Relaxed structures from a DFT study of a free-standing 1.02 nm thick (100) film of Al3Sc (Pm-3m); 5 atomic layers, both faces Al-terminated

They can include metastable forms, forms that only their symmetry keeps from distorting, and reference structures, such as a clean host or a free molecule. Many lattices were held, and may come from another functional.

A film (8 Al and 2 Sc atoms), relaxed in PBEsol:
10
Lattice="4.0866 0 0 0 4.0866 0 0 0 23.2" pbc="T T F"
Al 2.043 0 7.488
Al 0 2.043 7.488
Al 2.043 2.043 9.534
Sc 0 0 9.578
Al 2.043 0 11.6
Al 0 2.043 11.6
Sc 0 0 13.622
Al 2.043 2.043 13.666
Al 2.043 0 15.712
Al 0 2.043 15.712

A film (8 Al and 2 Sc atoms), relaxed in r2SCAN:
10
Lattice="4.0866 0 0 0 4.0866 0 0 0 23.2" pbc="T T F"
Al 2.043 0 7.472
Al 0 2.043 7.472
Al 2.043 2.043 9.512
Sc 0 0 9.555
Al 2.043 0 11.6
Al 0 2.043 11.6
Sc 0 0 13.645
Al 2.043 2.043 13.688
Al 2.043 0 15.728
Al 0 2.043 15.728
